Relaxed crystal structures

CdAsP (C2), relaxed in r2SCAN+rVV10:
{"group": "C2", "cell": {"a": 4.577, "b": 11.072, "c": 5.962, "beta": 111.98}, "sites": [["Cd", "2a", 0, 0, 0], ["Cd", "2b", 0, 0.2736, 0.5], ["As", "4c", 0.0329, 0.6614, 0.8058], ["P", "4c", 0.2049, 0.3441, 0.1719]]}

HgSbP (C2), relaxed in r2SCAN+rVV10:
{"group": "C2", "cell": {"a": 4.8, "b": 11.535, "c": 6.039, "beta": 110.06}, "sites": [["Hg", "2a", 0, 0, 0], ["Hg", "2b", 0, 0.3316, 0.5], ["Sb", "4c", 0.0229, 0.651, 0.7705], ["P", "4c", 0.1965, 0.3414, 0.1634]]}

CdBiP (C2), relaxed in r2SCAN+rVV10:
{"group": "C2", "cell": {"a": 4.771, "b": 11.663, "c": 6.312, "beta": 111.43}, "sites": [["Cd", "2a", 0, 0, 0], ["Cd", "2b", 0, 0.3285, 0.5], ["Bi", "4c", 0.0141, 0.6635, 0.7666], ["P", "4c", 0.1907, 0.3614, 0.1655]]}

CdSbAs (C2), relaxed in r2SCAN+rVV10:
{"group": "C2", "cell": {"a": 4.857, "b": 11.735, "c": 6.363, "beta": 112.2}, "sites": [["Cd", "2a", 0, 0, 0], ["Cd", "2b", 0, 0.2839, 0.5], ["Sb", "4c", 0.025, 0.6586, 0.7861], ["As", "4c", 0.2091, 0.3575, 0.1841]]}
